Relaxed surfaces of BaAu11In (C2/m)

Miller indices refer to the conventional cell with roughly a = 5.7 Å, b = 13.1 Å, c = 7.7 Å, beta = 109.4°. A slab's termination, or an adsorbate's site, needn't be the most stable one. Unless it was free, the lattice is the bulk crystal's, which may come from another functional.

A (001) slab (44 Au, 4 Ba and 4 In atoms), relaxed in r2SCAN with the first 28 atoms held:
52
Lattice="6.9949 0 0 2.5139 10.2614 0 0 0 30.3662" pbc="T T F"
Au 4.842 1.628 6.872
Au 7.224 2.737 6.885
Au 1.451 4.781 8.244
Ba 4.915 4.76 8.162
Ba 2.678 9.845 8.153
Au 6.18 9.815 8.249
Au 2.535 2.151 8.262
Au 7.287 7.289 8.351
Au 2.543 6.708 9.847
Au 5.054 7.892 9.845
Au 4.742 1.596 9.919
Au 7.37 2.719 9.932
Au 2.292 0.495 10.785
Au 2.833 3.786 10.785
Au 7.047 5.626 10.785
Au 7.588 8.917 10.785
In 6.563 0.99 11.91
Au 5.442 3.555 11.91
In 4.322 6.121 11.91
Au 3.202 8.686 11.91
Au 3.838 1.485 13.034
Au 1.057 3.325 13.034
Au 8.592 6.616 13.034
Au 5.811 8.456 13.034
Au 1.373 0.391 13.933
Au 3.535 4.389 13.933
Au 6.127 5.521 13.933
Au 8.289 9.52 13.933
Au 2.47 2.387 15.51
Ba 5.962 2.402 15.539
Au 1.347 4.956 15.544
Au 6.08 10.045 15.497
Ba 3.717 7.49 15.611
Au 7.194 7.465 15.689
Au 1.265 0.412 17.124
Au 8.346 9.538 17.135
Au 3.706 4.314 17.159
Au 6.189 5.36 17.385
Au 3.782 1.451 17.865
Au 1.129 3.304 17.936
Au 5.799 8.724 18.007
Au 1.702 6.304 18.115
Au 4.29 6.696 19.017
Au 6.329 1.321 19.087
In 2.423 8.53 19.775
Au 1.926 0.116 19.984
In 5.864 4.216 20.063
Au 2.98 4.596 20.069
Au 6.802 6.955 20.093
Au 7.078 9.685 20.42
Au 3.935 2.101 20.551
Au 1.151 2.692 20.671

A (001) slab with O added as an adsorbate (44 Au, 4 Ba, 4 In and 1 O atoms), relaxed in r2SCAN with the first 28 atoms held:
53
Lattice="6.9949 0 0 2.5139 10.2614 0 0 0 30.3662" pbc="T T F"
Au 1.179 2.617 7.18
Au 3.997 2.063 7.298
Au 7.138 9.632 7.454
Au 6.774 6.902 7.736
Au 1.998 0.073 7.849
Au 2.968 4.527 7.818
In 5.896 4.187 7.864
In 2.499 8.501 8.083
Au 6.394 1.243 8.799
Au 4.285 6.593 8.888
Au 1.652 6.379 9.768
Au 5.805 8.622 9.841
Au 0.976 3.381 9.877
Au 3.845 1.485 9.98
Au 1.39 0.351 10.697
Au 3.552 4.35 10.697
Au 6.145 5.482 10.697
Au 8.306 9.481 10.697
Au 2.462 2.37 12.315
Ba 5.96 2.37 12.315
Au 1.342 4.936 12.315
Ba 3.719 7.501 12.315
Au 7.217 7.501 12.315
Au 6.097 10.066 12.315
Au 1.373 0.391 13.933
Au 3.535 4.389 13.933
Au 6.127 5.521 13.933
Au 8.289 9.52 13.933
Au 5.852 8.473 14.848
Au 3.781 1.416 14.928
Au 1.168 3.251 14.893
Au 8.577 6.512 14.854
Au 5.457 3.554 15.845
Au 3.175 8.682 15.842
In 6.542 1.007 15.973
In 4.353 6.144 15.963
Au 6.883 5.65 17.108
Au 7.656 9.112 17.097
Au 2.05 0.583 17.222
Au 2.913 4.003 17.186
Au 4.613 1.776 17.839
Au 2.433 6.817 17.812
Au 5.058 8.082 17.819
Au 7.324 2.849 17.869
Au 7.225 7.422 19.381
Au 1.356 4.939 19.504
Au 6.214 9.958 19.483
Au 2.455 2.286 19.554
Ba 2.89 9.436 20.421
Ba 4.577 5.525 20.473
Au 4.808 1.809 20.776
Au 7.139 2.926 20.817
O 3.736 7.492 21.11

A (001) slab with O added as an adsorbate (44 Au, 4 Ba, 4 In and 1 O atoms), relaxed in r2SCAN with the first 28 atoms held:
53
Lattice="6.9949 0 0 2.5139 10.2614 0 0 0 30.3662" pbc="T T F"
Au 1.179 2.617 7.18
Au 3.997 2.063 7.298
Au 7.138 9.632 7.454
Au 6.774 6.902 7.736
Au 1.998 0.073 7.849
Au 2.968 4.527 7.818
In 5.896 4.187 7.864
In 2.499 8.501 8.083
Au 6.394 1.243 8.799
Au 4.285 6.593 8.888
Au 1.652 6.379 9.768
Au 5.805 8.622 9.841
Au 0.976 3.381 9.877
Au 3.845 1.485 9.98
Au 1.39 0.351 10.697
Au 3.552 4.35 10.697
Au 6.145 5.482 10.697
Au 8.306 9.481 10.697
Au 2.462 2.37 12.315
Ba 5.96 2.37 12.315
Au 1.342 4.936 12.315
Ba 3.719 7.501 12.315
Au 7.217 7.501 12.315
Au 6.097 10.066 12.315
Au 1.373 0.391 13.933
Au 3.535 4.389 13.933
Au 6.127 5.521 13.933
Au 8.289 9.52 13.933
Au 1.087 3.276 14.796
Au 1.624 6.539 14.817
Au 5.817 8.465 14.839
Au 3.827 1.428 14.86
Au 5.445 3.548 15.884
Au 3.148 8.664 15.89
In 6.557 1.012 15.973
In 4.394 6.162 15.981
Au 2.824 3.921 17.023
Au 7.056 5.55 17.034
Au 7.576 9.104 17.041
Au 2.155 0.599 17.102
Au 4.724 1.739 17.926
Au 7.375 2.753 17.967
Au 2.504 6.718 17.964
Au 4.958 8.019 17.968
Au 7.233 7.406 19.342
Au 6.132 9.918 19.478
Au 2.605 2.359 19.561
Au 1.313 4.914 19.666
Ba 4.899 4.859 19.703
Ba 2.704 9.824 20.06
Au 4.746 1.657 20.921
Au 7.346 2.853 20.987
O 6.538 1.111 21.825

A (001) slab with O added as an adsorbate (44 Au, 4 Ba, 4 In and 1 O atoms), relaxed in r2SCAN with the first 28 atoms held:
53
Lattice="6.9949 0 0 2.5139 10.2614 0 0 0 30.3662" pbc="T T F"
Au 1.179 2.617 7.18
Au 3.997 2.063 7.298
Au 7.138 9.632 7.454
Au 6.774 6.902 7.736
Au 1.998 0.073 7.849
Au 2.968 4.527 7.818
In 5.896 4.187 7.864
In 2.499 8.501 8.083
Au 6.394 1.243 8.799
Au 4.285 6.593 8.888
Au 1.652 6.379 9.768
Au 5.805 8.622 9.841
Au 0.976 3.381 9.877
Au 3.845 1.485 9.98
Au 1.39 0.351 10.697
Au 3.552 4.35 10.697
Au 6.145 5.482 10.697
Au 8.306 9.481 10.697
Au 2.462 2.37 12.315
Ba 5.96 2.37 12.315
Au 1.342 4.936 12.315
Ba 3.719 7.501 12.315
Au 7.217 7.501 12.315
Au 6.097 10.066 12.315
Au 1.373 0.391 13.933
Au 3.535 4.389 13.933
Au 6.127 5.521 13.933
Au 8.289 9.52 13.933
Au 3.82 1.422 14.862
Au 1.132 3.267 14.853
Au 8.554 6.524 14.901
Au 5.88 8.449 14.892
Au 5.432 3.535 15.856
In 4.301 6.144 15.95
Au 3.211 8.693 15.855
In 6.571 1.017 15.976
Au 6.771 5.642 17.142
Au 7.722 9.153 17.127
Au 2.163 0.626 17.178
Au 2.882 3.956 17.173
Au 2.237 6.73 17.73
Au 5.261 8.118 17.745
Au 4.679 1.79 17.924
Au 7.352 2.85 17.871
O 3.768 7.438 19.385
Au 2.474 2.285 19.588
Au 1.249 4.904 19.587
Au 7.253 7.432 19.623
Au 6.303 9.971 19.576
Ba 4.665 5.243 19.907
Ba 2.839 9.632 19.863
Au 7.159 2.825 20.924
Au 4.77 1.821 20.963

A (001) slab with OH added as an adsorbate (44 Au, 4 Ba, 1 H, 4 In and 1 O atoms), relaxed in r2SCAN with the first 28 atoms held:
54
Lattice="6.9949 0 0 2.5139 10.2614 0 0 0 30.3662" pbc="T T F"
Au 1.179 2.617 7.18
Au 3.997 2.063 7.298
Au 7.138 9.632 7.454
Au 6.774 6.902 7.736
Au 1.998 0.073 7.849
Au 2.968 4.527 7.818
In 5.896 4.187 7.864
In 2.499 8.501 8.083
Au 6.394 1.243 8.799
Au 4.285 6.593 8.888
Au 1.652 6.379 9.768
Au 5.805 8.622 9.841
Au 0.976 3.381 9.877
Au 3.845 1.485 9.98
Au 1.39 0.351 10.697
Au 3.552 4.35 10.697
Au 6.145 5.482 10.697
Au 8.306 9.481 10.697
Au 2.462 2.37 12.315
Ba 5.96 2.37 12.315
Au 1.342 4.936 12.315
Ba 3.719 7.501 12.315
Au 7.217 7.501 12.315
Au 6.097 10.066 12.315
Au 1.373 0.391 13.933
Au 3.535 4.389 13.933
Au 6.127 5.521 13.933
Au 8.289 9.52 13.933
Au 8.585 6.523 14.845
Au 3.806 1.411 14.894
Au 1.145 3.279 14.88
Au 5.86 8.449 14.856
Au 3.172 8.708 15.848
Au 5.435 3.564 15.863
In 6.543 1.031 15.965
In 4.334 6.162 15.956
Au 6.866 5.671 17.105
Au 7.635 9.164 17.123
Au 2.087 0.632 17.191
Au 2.909 4.007 17.199
Au 2.391 6.842 17.801
Au 5.038 8.102 17.836
Au 4.639 1.778 17.883
Au 7.333 2.867 17.868
Au 7.202 7.445 19.414
Au 1.342 4.959 19.528
Au 6.166 9.972 19.542
Au 2.458 2.31 19.581
Ba 4.635 5.417 20.175
Ba 2.831 9.562 20.16
Au 4.804 1.802 20.84
Au 7.129 2.943 20.853
O 3.499 7.395 21.281
H 2.768 7.075 21.822

A (001) slab (44 Au, 4 Ba and 4 In atoms), relaxed in r2SCAN with the first 28 atoms held:
52
Lattice="6.9949 0 0 2.5139 10.2614 0 0 0 30.3662" pbc="T T F"
Au 1.179 2.617 7.18
Au 3.997 2.063 7.298
Au 7.138 9.632 7.454
Au 6.774 6.902 7.736
Au 1.998 0.073 7.849
Au 2.968 4.527 7.818
In 5.896 4.187 7.864
In 2.499 8.501 8.083
Au 6.394 1.243 8.799
Au 4.285 6.593 8.888
Au 1.652 6.379 9.768
Au 5.805 8.622 9.841
Au 0.976 3.381 9.877
Au 3.845 1.485 9.98
Au 1.39 0.351 10.697
Au 3.552 4.35 10.697
Au 6.145 5.482 10.697
Au 8.306 9.481 10.697
Au 2.462 2.37 12.315
Ba 5.96 2.37 12.315
Au 1.342 4.936 12.315
Ba 3.719 7.501 12.315
Au 7.217 7.501 12.315
Au 6.097 10.066 12.315
Au 1.373 0.391 13.933
Au 3.535 4.389 13.933
Au 6.127 5.521 13.933
Au 8.289 9.52 13.933
Au 3.826 1.46 14.844
Au 1.095 3.281 14.827
Au 1.635 6.546 14.818
Au 5.809 8.459 14.826
In 6.517 1.042 15.945
Au 5.426 3.613 15.909
Au 3.141 8.713 15.922
In 4.341 6.212 15.972
Au 6.991 5.736 17.045
Au 2.152 0.613 17.085
Au 2.817 4.01 17.08
Au 7.514 9.105 17.065
Au 4.637 1.748 17.887
Au 7.328 2.863 17.878
Au 2.47 6.864 17.997
Au 4.976 8.061 18.02
Au 7.216 7.449 19.475
Au 2.464 2.316 19.574
Au 1.38 4.938 19.593
Au 6.106 9.981 19.605
Ba 4.86 4.93 19.697
Ba 2.603 9.989 19.715
Au 4.772 1.8 20.957
Au 7.162 2.896 20.964

A (11-1) slab with O added as an adsorbate (44 Au, 4 Ba, 4 In and 1 O atoms), relaxed in r2SCAN with the first 27 atoms held:
53
Lattice="7.8814 0 0 2.1397 13.8252 0 0 0 25.3953" pbc="T T F"
Au 3.183 8.822 7.048
Au 5.312 10.558 7.484
Au 8.962 7.05 7.644
Au 6.715 5.352 7.745
Au 3.799 6.254 7.685
Au 8.289 9.634 7.698
Au 2.575 11.389 7.736
Au 7.549 12.208 7.724
Au 4.854 1.054 7.834
Au 7.276 2.698 7.823
Au 1.592 4.357 7.82
Au 5.995 7.975 7.75
Au 4.761 13.249 7.77
Au 4.333 3.657 8.158
Au 7.726 0.104 8.493
Au 5.521 6.344 10.106
Au 6.591 13.256 10.106
Ba 2.14 1.936 10.17
In 6.08 1.936 10.17
Au 7.71 4.441 10.234
Au 2.675 5.392 10.17
Ba 3.21 8.849 10.17
In 7.15 8.849 10.17
Au 8.779 11.353 10.234
Au 3.744 12.305 10.17
Au 4.697 3.977 11.448
Au 5.767 10.89 11.448
Au 7.65 0.022 11.714
Au 8.786 7.118 11.764
Au 4.644 1.438 12.475
Au 7.44 2.672 12.501
Au 3.778 6.387 12.527
Au 4.731 13.336 12.534
Au 1.77 4.427 12.598
Au 5.886 8.206 12.563
Au 8.242 9.817 12.616
Au 2.833 11.277 12.634
Au 6.706 5.439 12.784
Au 7.57 12.557 13.001
Au 2.772 8.781 13.684
Au 2.005 2.001 13.889
Au 6.59 0.784 14.617
Au 2.019 6.411 14.916
Au 3.897 0.225 14.963
Au 4.673 7.266 15.024
Ba 5.39 10.58 15.009
In 8.355 4.065 15.092
In 9.171 11.722 15.129
Au 3.385 13.402 15.079
Ba 4.633 3.798 15.174
Au 7.235 6.694 15.252
Au 8.399 9.156 15.451
O 6.787 2.814 15.577

A (11-1) slab with OH added as an adsorbate (44 Au, 4 Ba, 1 H, 4 In and 1 O atoms), relaxed in r2SCAN with the first 27 atoms held:
54
Lattice="7.8814 0 0 2.1397 13.8252 0 0 0 25.3953" pbc="T T F"
Au 3.183 8.822 7.048
Au 5.312 10.558 7.484
Au 8.962 7.05 7.644
Au 6.715 5.352 7.745
Au 3.799 6.254 7.685
Au 8.289 9.634 7.698
Au 2.575 11.389 7.736
Au 7.549 12.208 7.724
Au 4.854 1.054 7.834
Au 7.276 2.698 7.823
Au 1.592 4.357 7.82
Au 5.995 7.975 7.75
Au 4.761 13.249 7.77
Au 4.333 3.657 8.158
Au 7.726 0.104 8.493
Au 5.521 6.344 10.106
Au 6.591 13.256 10.106
Ba 2.14 1.936 10.17
In 6.08 1.936 10.17
Au 7.71 4.441 10.234
Au 2.675 5.392 10.17
Ba 3.21 8.849 10.17
In 7.15 8.849 10.17
Au 8.779 11.353 10.234
Au 3.744 12.305 10.17
Au 4.697 3.977 11.448
Au 5.767 10.89 11.448
Au 7.649 0.059 11.66
Au 8.761 7.055 11.705
Au 4.647 1.454 12.502
Au 3.763 6.4 12.543
Au 4.734 13.374 12.548
Au 7.388 2.706 12.62
Au 1.82 4.378 12.558
Au 5.884 8.22 12.554
Au 8.302 9.73 12.611
Au 2.818 11.337 12.635
Au 6.666 5.429 12.852
Au 7.544 12.44 12.926
Au 2.862 8.849 13.679
Au 1.968 2.05 14.015
Au 6.689 0.641 14.417
Au 3.987 0.279 14.952
Au 2.108 6.532 15.003
Au 4.728 7.319 15.034
Ba 5.469 10.612 15.018
Ba 4.622 3.875 15.149
In 8.428 4.284 15.05
In 9.246 11.753 15.139
Au 3.469 13.442 15.143
Au 7.306 6.86 15.163
Au 8.519 9.232 15.531
O 6.893 3.412 16.236
H 7.137 2.492 16.408

A (11-1) slab (44 Au, 4 Ba and 4 In atoms), relaxed in r2SCAN with the first 27 atoms held:
52
Lattice="7.8814 0 0 2.1397 13.8252 0 0 0 25.3953" pbc="T T F"
Au 3.183 8.822 7.048
Au 5.312 10.558 7.484
Au 8.962 7.05 7.644
Au 6.715 5.352 7.745
Au 3.799 6.254 7.685
Au 8.289 9.634 7.698
Au 2.575 11.389 7.736
Au 7.549 12.208 7.724
Au 4.854 1.054 7.834
Au 7.276 2.698 7.823
Au 1.592 4.357 7.82
Au 5.995 7.975 7.75
Au 4.761 13.249 7.77
Au 4.333 3.657 8.158
Au 7.726 0.104 8.493
Au 5.521 6.344 10.106
Au 6.591 13.256 10.106
Ba 2.14 1.936 10.17
In 6.08 1.936 10.17
Au 7.71 4.441 10.234
Au 2.675 5.392 10.17
Ba 3.21 8.849 10.17
In 7.15 8.849 10.17
Au 8.779 11.353 10.234
Au 3.744 12.305 10.17
Au 4.697 3.977 11.448
Au 5.767 10.89 11.448
Au 7.633 0.093 11.686
Au 8.749 7.05 11.675
Au 4.638 1.431 12.478
Au 3.74 6.382 12.54
Au 5.777 8.285 12.535
Au 4.746 13.337 12.536
Au 1.738 4.427 12.603
Au 8.297 9.715 12.593
Au 2.771 11.357 12.627
Au 7.289 2.77 12.696
Au 6.61 5.546 12.818
Au 7.556 12.447 12.965
Au 2.907 8.86 13.669
Au 1.917 1.985 13.909
Au 6.631 0.7 14.505
Au 3.934 0.288 14.947
Au 2.033 6.47 14.854
Ba 4.487 3.853 14.975
Au 4.725 7.258 15.038
Ba 5.461 10.593 15.035
In 8.336 4.078 15.121
In 9.212 11.641 15.131
Au 3.41 13.364 15.07
Au 7.259 6.628 15.379
Au 8.452 9.072 15.413

A (11-2) slab (33 Au, 3 Ba and 3 In atoms), relaxed in r2SCAN with the first 16 atoms held:
39
Lattice="6.9949 0 0 -3.4459 10.7384 0 0 0 26.73" pbc="T T F"
In 5.357 0.286 11.38
Au 0.137 5.655 11.38
Au -2.359 9.898 11.87
Au -0.149 2.765 12.137
Au 2.329 4.156 12.198
Au 4.922 4.988 12.966
Au 4.237 2.171 13.12
Au -0.984 7.541 13.12
Ba 2.514 7.541 13.12
Au 0.106 10.093 13.273
Au 6.145 0.187 14.041
Au 1.628 1.578 14.102
Au 0.392 5.183 14.369
In 3.117 4.057 14.86
Au -2.104 9.426 14.86
Au 5.841 2.93 15.35
Au 2.443 1.723 8.309
Au 4.508 0.083 8.792
Au -1.473 9.839 9.174
Au -0.053 1.284 9.357
Ba 4.726 3.842 9.498
Au 1.206 3.784 9.587
Au 2.973 8.984 9.709
Au 2.418 6.274 9.969
Au -2.045 7.189 10.447
Au 0.445 8.421 10.616
Au 2.4 1.503 11.147
Au 4.698 6.501 15.384
Au 0.276 8.214 15.547
Au 0.291 0.671 16.597
Au 1.9 6.095 16.628
Au 2.711 8.797 16.589
Ba 3.839 0.647 16.848
Au 1.307 3.16 16.75
Au -0.642 4.979 17.35
Au 3.816 4.013 17.479
Au -1.941 9.346 17.955
Au 4.254 6.702 18.11
In 0.055 7.525 18.308

A (11-2) slab (33 Au, 3 Ba and 3 In atoms), relaxed in r2SCAN with the first 21 atoms held:
39
Lattice="6.9949 0 0 -3.4459 10.7384 0 0 0 26.73" pbc="T T F"
Au 2.443 1.723 7.059
Au 4.508 0.083 7.542
Au -1.473 9.839 7.924
Au -0.053 1.284 8.107
Ba 4.726 3.842 8.248
Au 1.206 3.784 8.337
Au 2.973 8.984 8.459
Au 2.418 6.274 8.719
Au -2.045 7.189 9.197
Au 0.445 8.421 9.366
Au 2.4 1.503 9.897
In 5.357 0.286 10.13
Au 0.137 5.655 10.13
Au -2.359 9.898 10.62
Au -0.149 2.765 10.887
Au 2.329 4.156 10.948
Au 4.922 4.988 11.716
Au 4.237 2.171 11.87
Au -0.984 7.541 11.87
Ba 2.514 7.541 11.87
Au 0.106 10.093 12.023
Au 6.147 0.267 12.805
Au 1.667 1.575 12.911
Au 0.385 5.192 13.143
In 3.022 4.087 13.589
Au -2.162 9.412 13.577
Au 4.716 6.478 14.14
Au 5.98 2.785 14.23
Au 0.275 8.214 14.283
Au 0.352 0.591 15.431
Au 2.006 6.063 15.397
Au 2.709 8.764 15.379
Ba 3.87 0.573 15.633
Au 1.455 3.054 15.647
Au 4.013 3.917 16.103
Au -0.488 4.952 16.053
Au -1.912 9.24 16.722
Au 4.36 6.588 16.882
In 0.15 7.499 17.032

A (11-2) slab (33 Au, 3 Ba and 3 In atoms), relaxed in r2SCAN with the first 18 atoms held:
39
Lattice="6.9949 0 0 -3.4459 10.7384 0 0 0 26.73" pbc="T T F"
In 0.055 7.525 7.172
Au 4.254 6.702 7.37
Au -1.941 9.346 7.525
Au 3.816 4.013 8.001
Au -0.642 4.979 8.13
Ba 3.839 0.647 8.632
Au 1.307 3.16 8.73
Au 0.291 0.671 8.883
Au 1.9 6.095 8.852
Au 2.711 8.797 8.891
Au 0.276 8.214 9.933
Au 5.841 2.93 10.13
Au 4.698 6.501 10.096
In 3.117 4.057 10.62
Au -2.104 9.426 10.62
Au 0.392 5.183 11.111
Au 6.145 0.187 11.439
Au 1.628 1.578 11.378
Au 0.147 10.119 12.18
Au 4.223 2.155 12.359
Au -0.967 7.524 12.407
Ba 2.511 7.527 12.399
Au 4.916 4.939 12.552
Au 2.257 4.275 13.287
Au -0.227 2.838 13.381
Au -2.399 9.904 13.441
In 5.456 0.331 14.107
Au 2.265 1.568 14.277
Au -0.019 5.665 14.266
Au 0.366 8.462 14.843
Au -2.139 7.241 15.075
Au 2.332 6.292 15.539
Au 2.883 9.004 15.757
Au 1.119 3.796 15.935
Ba 4.619 3.862 16.015
Au -1.588 9.93 16.167
Au -0.173 1.343 16.301
Au 4.402 0.091 16.615
Au 2.382 1.741 17.162

A (11-2) slab with O added as an adsorbate (33 Au, 3 Ba, 3 In and 1 O atoms), relaxed in r2SCAN with the first 21 atoms held:
40
Lattice="6.9949 0 0 -3.4459 10.7384 0 0 0 26.73" pbc="T T F"
Au 2.443 1.723 7.059
Au 4.508 0.083 7.542
Au -1.473 9.839 7.924
Au -0.053 1.284 8.107
Ba 4.726 3.842 8.248
Au 1.206 3.784 8.337
Au 2.973 8.984 8.459
Au 2.418 6.274 8.719
Au -2.045 7.189 9.197
Au 0.445 8.421 9.366
Au 2.4 1.503 9.897
In 5.357 0.286 10.13
Au 0.137 5.655 10.13
Au -2.359 9.898 10.62
Au -0.149 2.765 10.887
Au 2.329 4.156 10.948
Au 4.922 4.988 11.716
Au 4.237 2.171 11.87
Au -0.984 7.541 11.87
Ba 2.514 7.541 11.87
Au 0.106 10.093 12.023
Au 6.175 0.308 12.749
Au 1.753 1.481 13.01
Au 0.396 4.997 13.055
In 3.097 4.063 13.611
Au -2.178 9.417 13.617
Au 4.761 6.499 14.126
Au 5.684 2.788 14.307
Au 0.236 8.188 14.276
Au 1.841 5.964 15.314
Au 0.113 0.587 15.379
Au 1.25 3.049 15.434
Au 2.606 8.657 15.444
Ba 3.822 0.448 16.172
Au 3.75 3.905 16.246
Au -0.684 4.819 16.253
Au -2.198 9.279 16.734
Au 4.245 6.587 16.826
In 0.117 7.343 17.025
O -0.233 9.269 17.611

A (11-2) slab with O added as an adsorbate (33 Au, 3 Ba, 3 In and 1 O atoms), relaxed in r2SCAN with the first 18 atoms held:
40
Lattice="6.9949 0 0 -3.4459 10.7384 0 0 0 26.73" pbc="T T F"
In 0.055 7.525 7.172
Au 4.254 6.702 7.37
Au -1.941 9.346 7.525
Au 3.816 4.013 8.001
Au -0.642 4.979 8.13
Ba 3.839 0.647 8.632
Au 1.307 3.16 8.73
Au 0.291 0.671 8.883
Au 1.9 6.095 8.852
Au 2.711 8.797 8.891
Au 0.276 8.214 9.933
Au 5.841 2.93 10.13
Au 4.698 6.501 10.096
In 3.117 4.057 10.62
Au -2.104 9.426 10.62
Au 0.392 5.183 11.111
Au 6.145 0.187 11.439
Au 1.628 1.578 11.378
Au 0.15 10.063 12.165
Au 4.26 2.152 12.264
Au -0.937 7.498 12.429
Ba 2.5 7.492 12.468
Au 4.947 4.94 12.596
Au 2.303 4.079 13.227
Au -2.41 9.892 13.415
Au -0.276 2.769 13.48
In 5.305 0.257 14.121
Au 0.147 5.56 14.226
Au 2.625 1.372 14.325
Au -1.909 7.106 15.097
Au 2.651 6.015 15.446
Au 0.649 7.958 15.647
Au 3.157 8.871 15.723
Au 1.32 3.626 15.815
Au 0.206 1.064 15.901
Au -1.247 9.787 16.049
Ba 5.002 3.632 16.609
Au 1.348 10.604 16.789
Au 2.443 1.62 17.211
O 4.41 1.675 17.871

A (11-2) slab (33 Au, 3 Ba and 3 In atoms), relaxed in r2SCAN with the first 21 atoms held:
39
Lattice="6.9949 0 0 -3.4459 10.7384 0 0 0 26.73" pbc="T T F"
Au 2.443 1.723 7.059
Au 4.508 0.083 7.542
Au -1.473 9.839 7.924
Au -0.053 1.284 8.107
Ba 4.726 3.842 8.248
Au 1.206 3.784 8.337
Au 2.973 8.984 8.459
Au 2.418 6.274 8.719
Au -2.045 7.189 9.197
Au 0.445 8.421 9.366
Au 2.4 1.503 9.897
In 5.357 0.286 10.13
Au 0.137 5.655 10.13
Au -2.359 9.898 10.62
Au -0.149 2.765 10.887
Au 2.329 4.156 10.948
Au 4.922 4.988 11.716
Au 4.237 2.171 11.87
Au -0.984 7.541 11.87
Ba 2.514 7.541 11.87
Au 0.106 10.093 12.023
Au 6.146 0.265 12.797
Au 1.678 1.544 12.928
Au 0.385 5.149 13.127
In 3.055 4.09 13.587
Au -2.173 9.404 13.586
Au 4.699 6.497 14.133
Au 5.923 2.764 14.228
Au 0.258 8.21 14.291
Au 0.309 0.563 15.433
Au 1.966 6.025 15.404
Au 2.688 8.725 15.408
Au 1.416 3.04 15.56
Ba 3.841 0.551 15.653
Au 3.966 3.902 16.127
Au -0.529 4.918 16.067
Au -1.944 9.228 16.759
Au 4.338 6.57 16.879
In 0.125 7.483 17.03

A (11-2) slab with OH added as an adsorbate (33 Au, 3 Ba, 1 H, 3 In and 1 O atoms), relaxed in r2SCAN with the first 21 atoms held:
41
Lattice="6.9949 0 0 -3.4459 10.7384 0 0 0 26.73" pbc="T T F"
Au 2.443 1.723 7.059
Au 4.508 0.083 7.542
Au -1.473 9.839 7.924
Au -0.053 1.284 8.107
Ba 4.726 3.842 8.248
Au 1.206 3.784 8.337
Au 2.973 8.984 8.459
Au 2.418 6.274 8.719
Au -2.045 7.189 9.197
Au 0.445 8.421 9.366
Au 2.4 1.503 9.897
In 5.357 0.286 10.13
Au 0.137 5.655 10.13
Au -2.359 9.898 10.62
Au -0.149 2.765 10.887
Au 2.329 4.156 10.948
Au 4.922 4.988 11.716
Au 4.237 2.171 11.87
Au -0.984 7.541 11.87
Ba 2.514 7.541 11.87
Au 0.106 10.093 12.023
Au 1.672 1.541 12.767
Au 6.067 0.301 12.896
Au 0.407 5.171 13.071
Au -2.244 9.41 13.481
In 2.902 4.106 13.676
Au 4.871 6.36 14.186
Au -0.461 2.678 14.269
Au 0.313 8.452 14.292
Au 2.883 8.206 15.144
Au 1.001 0.63 15.417
Au 4.64 3.89 15.827
Au 0.151 4.856 15.91
Au 2.13 2.922 16.123
Ba 4.602 0.437 16.237
Au -1.663 9.019 16.344
Au 2.651 5.694 16.488
In 0.716 7.562 16.93
Au -1.8 6.448 17.053
O 1.468 9.281 17.974
H 2.297 9.073 18.418

A (11-2) slab with OH added as an adsorbate (33 Au, 3 Ba, 1 H, 3 In and 1 O atoms), relaxed in r2SCAN with the first 18 atoms held:
41
Lattice="6.9949 0 0 -3.4459 10.7384 0 0 0 26.73" pbc="T T F"
In 0.055 7.525 7.172
Au 4.254 6.702 7.37
Au -1.941 9.346 7.525
Au 3.816 4.013 8.001
Au -0.642 4.979 8.13
Ba 3.839 0.647 8.632
Au 1.307 3.16 8.73
Au 0.291 0.671 8.883
Au 1.9 6.095 8.852
Au 2.711 8.797 8.891
Au 0.276 8.214 9.933
Au 5.841 2.93 10.13
Au 4.698 6.501 10.096
In 3.117 4.057 10.62
Au -2.104 9.426 10.62
Au 0.392 5.183 11.111
Au 6.145 0.187 11.439
Au 1.628 1.578 11.378
Au 0.168 10.1 12.241
Au 4.215 2.137 12.272
Au -0.916 7.554 12.444
Ba 2.473 7.537 12.489
Au 4.864 5.057 12.598
Au -0.228 2.919 13.114
Au 2.357 4.052 13.278
Au -2.393 9.904 13.45
In 5.654 0.507 14.12
Au 0.1 5.497 14.21
Au 2.859 1.234 14.506
Au -2.024 7.024 15.037
Au 2.528 5.931 15.44
Au 1.208 3.347 15.692
Au 0.513 7.842 15.666
Au 3.056 8.733 15.834
Au -1.395 9.679 16.145
Au 0.097 0.906 16.403
Ba 4.891 3.698 16.394
Au 1.141 10.526 16.537
Au 2.52 1.532 17.347
O 4.041 2.643 18.439
H 4.27 2.16 19.237

A (11-2) slab (33 Au, 3 Ba and 3 In atoms), relaxed in r2SCAN with the first 21 atoms held:
39
Lattice="6.9949 0 0 -3.4459 10.7384 0 0 0 26.73" pbc="T T F"
Au 2.443 1.723 7.059
Au 4.508 0.083 7.542
Au -1.473 9.839 7.924
Au -0.053 1.284 8.107
Ba 4.726 3.842 8.248
Au 1.206 3.784 8.337
Au 2.973 8.984 8.459
Au 2.418 6.274 8.719
Au -2.045 7.189 9.197
Au 0.445 8.421 9.366
Au 2.4 1.503 9.897
In 5.357 0.286 10.13
Au 0.137 5.655 10.13
Au -2.359 9.898 10.62
Au -0.149 2.765 10.887
Au 2.329 4.156 10.948
Au 4.922 4.988 11.716
Au 4.237 2.171 11.87
Au -0.984 7.541 11.87
Ba 2.514 7.541 11.87
Au 0.106 10.093 12.023
Au 6.214 0.276 12.745
Au 1.734 1.571 12.907
Au 0.406 5.177 13.053
In 2.95 4.224 13.634
Au -2.2 9.324 13.575
Au -0.579 2.655 14.22
Au 4.773 6.431 14.219
Au 0.342 8.21 14.244
Au 2.825 8.495 15.413
Au 0.672 0.496 15.484
Ba 4.19 0.486 15.588
Au 1.91 2.885 15.84
Au -0.006 4.891 15.848
Au 4.511 3.838 15.853
Au 2.529 5.699 16.347
Au -1.668 9.043 16.572
In 0.6 7.513 16.939
Au -1.963 6.401 17.088
